Relaxed surfaces of ZnAlGaO4 (Imma)

Miller indices refer to the conventional cell with roughly a = 5.8 Å, b = 5.8 Å, c = 8.2 Å. A slab's termination, or an adsorbate's site, needn't be the most stable one. Unless it was free, the lattice is the bulk crystal's, which may come from another functional.

A (110) slab (12 Al, 12 Ga, 48 O and 12 Zn atoms), relaxed in r2SCAN:
84
Lattice="8.1991 0 0 0 8.22 0 0 0 26.2376" pbc="T T F"
Zn 7.347 2.858 7.547
O 5.976 1.748 7.628
O 2.142 2.274 7.828
O 6.345 6.337 7.836
O 3.969 3.94 7.929
O 8.007 8.178 7.917
Ga 4.019 2.023 8.032
O 1.908 5.937 8.041
O 0.201 4.183 8.083
Ga 0.025 6.302 8.082
Al 6.151 8.137 8.105
O 4.286 0.112 8.166
Al 2.165 4.085 8.163
Zn 5.152 5.169 8.818
Zn 1.118 1.001 8.872
O 6.085 0.127 9.974
O 4.265 1.935 9.993
O 1.947 4.179 10.005
O 0.127 6.016 10.007
Ga 2.125 6.203 9.967
Al 4.131 8.218 10.003
O 8.127 2.209 10.072
O 6.32 4.028 10.138
Al 0.045 4.138 10.089
O 4.087 6.308 10.094
Ga 6.163 2.054 10.193
O 2.221 8.176 10.152
Zn 3.158 3.108 11.099
Zn 7.25 7.221 11.091
O 8.137 4.04 11.981
O 2.217 6.327 11.979
O 4.047 8.16 11.955
Al 2.13 0.013 12.073
Ga 0.101 2.069 12.093
O 6.316 2.222 12.083
Al 6.221 4.139 12.105
Ga 4.175 6.171 12.059
O 0.21 0.103 12.212
O 2.05 1.925 12.184
O 4.315 4.192 12.235
O 6.141 6.033 12.171
Zn 1.158 5.126 13.087
Zn 5.177 1.016 13.151
O 2.021 0.082 14.002
O 6.125 4.213 14.025
Al 0.115 0.029 14.133
O 0.194 1.923 14.067
O 4.285 6.035 14.054
Ga 6.234 6.179 14.144
Ga 2.16 2.061 14.178
Al 4.205 4.123 14.165
O 0.019 6.332 14.154
O 4.118 2.217 14.258
O 2.288 4.05 14.283
O 6.397 8.15 14.256
Zn 7.284 3.111 15.147
Zn 3.178 7.218 15.138
Ga 0.173 6.164 16.045
Al 6.29 0.028 16.148
O 2.248 2.198 16.144
O 4.114 4.066 16.086
O 0.015 8.138 16.099
O 4.388 0.069 16.233
O 6.208 1.906 16.231
Al 2.204 4.108 16.234
O 2.071 6.045 16.244
O 6.408 6.319 16.166
Ga 4.21 2.093 16.271
O 0.251 4.237 16.263
Zn 1.183 1.059 17.419
Zn 5.217 5.111 17.366
Al 0.185 4.027 18.133
O 2.049 4.222 18.071
Al 4.17 8.195 18.074
O 6.134 0.073 18.154
O 4.428 1.827 18.197
Ga 6.31 2.192 18.156
Ga 2.316 6.133 18.205
O 6.528 4.068 18.321
O 2.366 8.05 18.309
O 8.19 2.227 18.402
O 4.194 6.384 18.409
O 0.36 5.858 18.609
Zn 7.188 6.968 18.691

A (110) slab (6 Al, 6 Ga, 24 O and 6 Zn atoms), relaxed in r2SCAN with the first 14 atoms held:
42
Lattice="5.805 0 0 -0.0148 5.805 0 0 0 25.3395" pbc="T T F"
Zn 0.026 4.41 11.069
O 2.914 0.216 12.011
O 2.911 2.818 11.967
Al 1.504 1.508 12.094
Ga 4.406 1.508 12.094
O 0.097 0.197 12.221
O 0.094 2.799 12.177
Zn 2.966 4.41 13.119
O 1.382 1.486 14.017
Al 0.075 0.075 14.144
O 4.585 1.482 14.061
Ga 0.068 2.978 14.144
O 1.355 4.473 14.226
O 4.559 4.47 14.27
Zn 3.482 1.465 7.286
O 5.742 3.123 7.791
O 2.972 5.55 7.857
O 5.739 5.632 7.863
O 2.97 3.113 8.032
Ga 1.37 4.37 8.02
Al 4.433 4.364 8.118
Zn 0.073 1.492 8.907
O 1.648 4.349 9.928
O 4.209 4.349 9.938
O 4.208 1.523 10.025
Ga 2.928 0.029 10.109
O 1.633 1.527 10.105
Al 2.922 2.933 10.09
Zn 2.962 1.532 15.212
O 0.035 3.139 16.108
O 0.031 5.772 16.06
O 3.024 3.151 16.216
Al 4.442 4.455 16.224
O 3.016 5.716 16.201
Ga 1.488 4.456 16.284
Zn 0.093 1.543 17.424
Al 3.025 2.957 18.084
O 4.238 4.414 18.093
Ga 3.032 0.146 18.167
O 1.814 4.408 18.207
O 1.799 1.596 18.284
O 4.232 1.602 18.361

A (001) slab (12 Al, 12 Ga, 48 O and 12 Zn atoms), relaxed in r2SCAN with the first 30 atoms held:
84
Lattice="8.1991 0 0 0.1063 8.1984 0 0 0 26.27" pbc="T T F"
Zn 1.065 3.074 11.08
Zn 5.217 7.174 11.08
O 6.094 2.132 11.976
O 4.234 4.017 11.976
O 2.048 6.232 11.976
O 0.188 8.116 11.976
Ga 2.05 0 12.121
Ga 4.126 2.05 12.121
Ga 6.202 4.099 12.121
Ga 0.08 6.149 12.121
O 4.018 0.083 12.265
O 2.158 1.967 12.265
O 8.171 4.182 12.265
O 6.311 6.066 12.265
Zn 7.188 1.025 13.161
Zn 3.141 5.124 13.161
O 2.178 0.127 14.105
O 3.998 1.923 14.105
O 6.331 4.226 14.105
O 8.15 6.022 14.105
Al 4.1 0 14.176
Al 2.076 2.05 14.176
O 0.155 2.176 14.247
O 1.975 3.973 14.247
Al 0.053 4.099 14.176
Al 6.229 6.149 14.176
O 4.308 6.275 14.247
O 6.127 8.072 14.247
Zn 5.164 3.074 15.19
Zn 1.118 7.174 15.19
Zn 1.118 7.174 7.554
O 1.887 2.109 7.853
O 0.242 4.04 7.853
O 6.172 6.339 7.853
O 4.262 8.009 7.853
O 8.024 0.177 8.032
O 2.304 5.972 8.032
Ga 6.007 0.038 8.107
Ga 8.189 2.192 8.108
Ga 2.139 3.957 8.108
Ga 4.321 6.111 8.107
O 6.287 1.937 8.155
O 4.042 4.211 8.155
Zn 3.107 1.044 8.917
Zn 7.221 5.105 8.917
O 6.289 0.13 10.042
O 8.094 1.912 10.043
Al 6.156 2.07 10.037
Al 4.173 4.079 10.037
O 2.234 4.237 10.043
O 4.039 6.019 10.042
Al 8.178 0.021 10.106
O 4.242 2.165 10.126
O 6.086 3.984 10.126
Al 2.151 6.127 10.106
O 0.225 6.292 10.078
O 2.011 8.055 10.078
O 6.165 6.215 16.104
O 4.27 8.133 16.104
Ga 8.213 2.038 16.167
O 1.985 2.142 16.152
O 0.145 4.007 16.152
Ga 2.115 4.111 16.167
O 8.127 0.114 16.32
O 6.289 1.976 16.321
O 4.039 4.173 16.321
O 2.202 6.035 16.32
Ga 4.209 6.178 16.288
Ga 6.226 8.169 16.288
Zn 3.128 0.984 17.47
Zn 7.201 5.164 17.47
O 6.345 0.193 18.204
Al 6.074 2.052 18.166
Al 4.255 4.097 18.166
O 3.983 5.956 18.204
Al 2.129 6.251 18.165
Al 0.107 8.096 18.165
O 8.028 1.854 18.429
O 4.267 2.256 18.384
O 6.062 3.893 18.384
O 2.301 4.295 18.429
O 0.288 6.287 18.383
O 1.948 8.06 18.383
Zn 1.065 3.074 18.759

A (211) slab (10 Al, 10 Ga, 40 O and 10 Zn atoms), relaxed in r2SCAN with the first 26 atoms held:
70
Lattice="5.805 0 0 -2.8428 9.5901 0 0 0 26.3083" pbc="T T F"
O 0.212 7.843 10.918
O 2.814 7.821 10.879
Al 1.519 6.513 11.406
O 0.224 5.206 11.933
O 2.825 5.184 11.894
O 4.343 0.226 12.02
O 1.525 0.333 12.201
Zn 4.41 2.156 12.332
Ga 1.511 3.889 12.647
Al 0.09 8.684 12.647
Ga 2.992 8.684 12.647
Zn -1.388 5.622 12.961
O 1.497 7.446 13.092
O -1.32 7.552 13.273
O 0.197 2.595 13.399
O 2.799 2.573 13.361
Al 1.504 1.265 13.887
O -2.634 9.548 14.414
O -0.032 9.526 14.376
O 1.485 4.568 14.501
O -1.332 4.675 14.682
Zn 1.552 6.498 14.814
Al 0.075 3.436 15.128
Ga 2.978 3.436 15.128
Ga -1.346 8.231 15.128
Zn 4.403 0.374 15.442
O 3.124 5.748 6.748
O 1.376 1.052 6.994
O 4.368 1.149 7.303
Zn 1.419 2.814 7.576
Ga 2.838 0.055 7.744
Ga 4.168 4.741 7.733
Al 0.033 0.096 7.808
Zn 2.109 6.622 8.052
O -1.45 8.456 8.145
O -0.219 3.586 8.203
O 1.588 8.429 8.241
O 2.996 3.418 8.465
Al 4.328 2.133 8.914
O -0.127 0.909 9.471
O 3.067 0.85 9.513
O -1.48 5.501 9.503
O 1.554 5.598 9.677
Zn -1.357 7.483 9.831
Al 2.93 4.342 10.219
Ga 0.027 4.403 10.167
Ga 1.517 9.135 10.205
Zn 1.469 1.293 10.566
O 4.371 3.133 10.553
O 1.503 3.234 10.733
O 1.503 2.208 15.555
O 4.477 2.313 15.682
O -0.051 6.904 15.758
O 3.171 6.906 15.753
Al -1.392 5.675 16.4
O -0.069 4.315 16.831
O 3.175 4.269 16.946
O -1.3 8.935 16.996
O 1.571 9.041 17.14
Zn 1.713 1.261 17.457
Ga 4.498 2.938 17.549
Ga 0.172 7.702 17.52
Zn 1.529 4.962 17.657
O -1.335 6.593 18.011
Al 3.088 7.8 17.987
O 0.084 1.922 18.243
O 1.609 6.715 18.203
O 3.377 1.664 18.39
Al 4.809 0.549 18.584
O 2.865 8.907 19.336

A (103) slab (10 Al, 10 Ga, 40 O and 10 Zn atoms), relaxed in r2SCAN with the first 25 atoms held:
70
Lattice="5.76 0 0 2.88 9.6696 0 0 0 26.3409" pbc="T T F"
O 2.764 8.858 10.952
O 5.876 8.858 10.952
Ga 7.2 7.476 11.441
O 2.764 6.094 11.93
O 5.876 6.094 11.93
O 4.32 1.127 12.073
O 1.44 1.187 12.202
Zn 4.32 3.072 12.359
Al 0 0 12.681
Al 2.88 0 12.681
Ga 1.44 4.835 12.681
Zn 4.32 6.598 13.003
O 7.2 8.482 13.16
O 4.32 8.543 13.289
O 2.764 3.576 13.432
O 5.876 3.576 13.432
Ga 1.44 2.194 13.921
O 2.764 0.812 14.411
O 5.876 0.812 14.411
O 7.2 5.515 14.554
O 4.32 5.575 14.682
Zn 7.2 7.46 14.839
Al 2.88 4.388 15.161
Al 5.76 4.388 15.161
Ga 4.32 9.223 15.161
O 5.544 6.78 6.818
O 1.454 1.937 7.109
O 4.34 1.967 7.301
Zn 1.506 3.718 7.608
Al 5.826 0.943 7.847
Al 2.841 0.964 7.841
Ga 4.517 5.75 7.798
Zn 6.656 7.585 8.089
O 4.337 9.438 8.17
O 3.069 4.613 8.265
O 7.186 9.397 8.275
O 5.709 4.414 8.475
Ga 4.356 3.063 8.916
O 5.655 1.705 9.528
O 3.002 1.759 9.509
O 4.345 6.439 9.589
O 7.187 6.491 9.673
Zn 4.298 8.443 9.843
Al 2.892 5.34 10.202
Al 5.776 5.279 10.248
Ga 4.321 0.455 10.256
Zn 1.448 2.229 10.616
O 4.302 4.11 10.605
O 1.47 4.18 10.737
Zn 4.318 1.273 15.538
O 1.422 3.206 15.62
O 4.315 3.251 15.696
O 2.999 7.938 15.804
O 5.628 7.946 15.827
Ga 4.374 6.625 16.469
O 5.633 5.142 16.937
O 3.024 5.221 16.875
O 1.361 0.253 17.026
O 4.361 0.298 17.195
Zn 1.264 2.173 17.469
Al 2.824 8.678 17.493
Ga 4.263 3.837 17.565
Zn 7.213 5.925 17.713
Al 5.716 8.784 17.955
O 4.262 7.651 18.081
O 7.207 7.701 18.174
O 2.847 2.887 18.304
O 5.403 2.633 18.466
Ga 3.958 1.458 18.772
O 2.974 0.143 19.409
